Relaxed surfaces of GeI2Ba3 (C2/m)

Miller indices refer to the conventional cell with roughly a = 8.5 Å, b = 14.7 Å, c = 8.6 Å, beta = 109.5°. A slab's termination, or an adsorbate's site, needn't be the most stable one. Unless it was free, the lattice is the bulk crystal's, which may come from another functional.

A (001) slab (24 Ba, 8 Ge and 16 I atoms), relaxed in r2SCAN:
48
Lattice="8.633 0 0 -0.0207 14.9647 0 0 0 32.4439" pbc="T T F"
I 0.428 3.64 8.155
I 5.139 5.966 8.169
I 4.63 11.26 8.164
Ba 3.229 3.837 10.21
Ba 3.818 8.425 10.211
Ba 7.972 6.337 10.263
Ba 7.461 11.206 10.272
Ba 3.75 13.882 10.337
Ba 8.1 1.135 10.367
I 2.107 11.182 12.02
Ge 6.468 13.736 12.037
Ge 2.194 1.217 12.058
Ge 2.106 6.238 12.09
Ge 6.476 8.743 12.073
I 6.441 3.723 12.181
Ba 4.864 6.487 13.826
Ba 0.566 8.485 13.823
Ba 5.29 11.206 13.839
Ba 0.593 13.918 13.797
Ba 4.899 0.993 13.86
Ba 1.026 3.748 13.869
I 7.933 1.198 16.222
I 3.757 3.821 16.23
I 7.743 6.149 16.214
I 3.567 8.772 16.222
I 8.03 11.325 16.223
I 3.449 13.61 16.221
Ba 2.301 1.485 18.621
Ba 6.636 3.483 18.618
Ba 1.841 6.223 18.575
Ba 6.601 8.977 18.584
Ba 2.254 11.018 18.646
Ba 6.189 13.729 18.605
I 5.059 6.248 20.263
Ge 5.024 1.228 20.37
Ge 0.761 3.732 20.354
Ge 0.674 8.754 20.386
Ge 5.011 11.2 20.407
I 0.739 13.753 20.424
Ba 3.401 8.836 22.077
Ba 7.729 11.054 22.106
Ba 7.682 1.546 22.233
Ba 3.529 3.633 22.181
Ba 8.272 6.133 22.234
Ba 4.019 13.729 22.172
I 6.362 4.005 24.275
I 2.439 6.33 24.289
I 6.85 13.676 24.28

A (001) slab (12 Ba, 4 Ge and 8 I atoms), relaxed in r2SCAN with the first 9 atoms held:
24
Lattice="8.633 0 0 -4.3061 7.4823 0 0 0 30.0721" pbc="T T F"
I 3.447 1.339 13.85
I -0.559 3.655 13.85
I 3.607 6.238 13.85
Ba 6.193 1.249 16.222
Ba -2.007 5.991 16.222
Ba 2.3 3.977 16.258
I 0.725 1.253 18.011
Ge 5.059 3.738 18.011
Ge 0.717 6.25 18.011
Ba 3.731 1.013 7.998
Ba -0.983 3.739 7.998
Ba 3.744 6.474 8.001
Ge 6.467 1.252 9.688
Ge -2.14 6.23 9.688
I 2.175 3.761 9.831
Ba 0.593 1.025 11.535
Ba 5.327 3.748 11.578
Ba 0.592 6.487 11.578
Ba 3.829 1.25 20.096
Ba -0.826 3.943 20.096
Ba 3.495 6.045 20.085
I 6.672 1.249 21.944
I 2.075 3.588 21.94
I -2.245 6.406 21.944

A (10-1) slab (18 Ba, 6 Ge and 12 I atoms), relaxed in r2SCAN:
36
Lattice="10.126 0 0 0 14.9467 0 0 0 23.4738" pbc="T T F"
Ba 1.948 0 8.072
I 5.172 7.473 8.075
I 9.986 7.473 8.105
Ba 7.965 0 8.205
I 5.029 2.35 8.163
Ba 7.797 4.633 8.152
Ba 7.797 10.314 8.152
I 5.029 12.597 8.163
Ge 10.022 2.519 8.396
Ge 10.022 12.427 8.396
Ba 2.294 4.716 8.53
Ba 2.294 10.231 8.53
Ba 0.098 2.671 11.557
Ba 4.576 7.473 11.644
Ba 0.098 12.275 11.557
I 2.462 0 11.737
I 7.525 0 11.737
Ge 2.462 4.99 11.737
I 7.525 5.141 11.737
I 7.525 9.806 11.737
Ge 2.462 9.957 11.737
Ba 0.348 7.473 11.83
Ba 4.827 2.671 11.917
Ba 4.827 12.275 11.917
Ba 2.63 4.716 14.944
Ba 2.63 10.231 14.944
Ge 5.028 2.519 15.078
Ge 5.028 12.427 15.078
Ba 7.085 0 15.269
I 10.021 2.35 15.311
Ba 7.254 4.633 15.322
Ba 7.254 10.314 15.322
I 10.021 12.597 15.311
Ba 2.977 0 15.402
I 5.064 7.473 15.369
I 9.878 7.473 15.399

A (131) slab (18 Ba, 6 Ge and 12 I atoms), relaxed in r2SCAN:
36
Lattice="11.2783 0 0 4.6625 13.4228 0 0 0 23.4943" pbc="T T F"
Ba 5.736 1.818 8.119
Ba 11.16 4.128 8.09
I 5.192 9.467 8.064
I 9.726 11.737 8.091
I 9.326 0.503 8.186
I 7.351 4.946 8.165
Ba 3.6 5.944 8.245
Ba 12.969 10.164 8.168
Ge 2.822 2.789 8.411
Ge 11.929 7.281 8.423
Ba 8.807 8.215 8.544
Ba 6.287 13.179 8.536
I 6.279 1.613 11.612
Ba 2.762 2.526 11.57
Ba 11.633 7.332 11.59
I 10.724 3.901 11.747
Ba 5.514 9.662 11.688
I 13.055 10.612 11.747
Ge 6.326 12.827 11.742
Ge 8.505 8.397 11.752
Ba 9.318 11.562 11.806
Ba 9.814 0.469 11.904
Ba 7.408 5.276 11.924
I 3.89 6.189 11.882
Ba 8.545 8.046 14.958
Ba 6.025 13.01 14.95
Ge 9.519 0.52 15.071
Ge 7.347 5.013 15.083
Ba 6.569 1.858 15.249
I 2.818 2.855 15.33
I 12.122 7.299 15.308
Ba 13.141 11.061 15.326
Ba 10.287 3.674 15.404
Ba 4.433 5.984 15.375
I 5.106 9.487 15.404
I 9.64 11.758 15.43

A (021) slab (24 Ba, 8 Ge and 16 I atoms), relaxed in r2SCAN:
48
Lattice="11.2783 0 0 -2.2184 17.1437 0 0 0 26.9207" pbc="T T F"
I 4.851 0.857 7.819
Ba 1.641 1.947 8.856
Ba 0.339 10.516 8.907
I 8.183 11.449 9.034
I 9.406 2.916 9.093
Ba 5.773 3.798 9.341
Ba 4.671 12.571 9.296
Ge 1.724 13.166 9.895
Ge 2.848 4.67 10.063
Ba -1.313 14.478 10.238
Ba -0.164 5.873 10.285
I 6.195 15.314 10.648
I 7.272 6.711 10.679
Ba 2.454 16.22 10.888
Ba 3.599 7.548 11.18
Ge 1.645 0.162 11.583
Ge 0.565 8.779 11.598
Ba 9.819 1.018 12.263
Ba 8.705 9.552 12.255
I 5.204 10.829 12.344
I 6.287 2.183 12.5
Ba 1.689 11.694 12.726
Ba 2.775 3.051 12.774
I 9.613 12.848 13.418
I -0.553 4.296 13.502
Ba 6.285 14.092 14.147
Ba 7.371 5.45 14.195
I 2.773 14.961 14.421
I 3.856 6.315 14.577
Ba 0.355 7.591 14.666
Ba -0.759 16.126 14.658
Ge 8.495 8.365 15.323
Ge 7.415 16.982 15.338
Ba 5.461 9.596 15.741
Ba 6.606 0.924 16.033
I 1.788 10.433 16.241
I 2.865 1.83 16.273
Ba 9.224 11.27 16.636
Ba 10.373 2.666 16.682
Ge 6.212 12.474 16.857
Ge 7.336 3.978 17.026
Ba 4.389 4.573 17.624
Ba 3.287 13.345 17.579
I -0.346 14.228 17.827
I 0.877 5.694 17.886
Ba 8.721 6.628 18.014
Ba 7.419 15.197 18.065
I 4.208 16.287 19.102
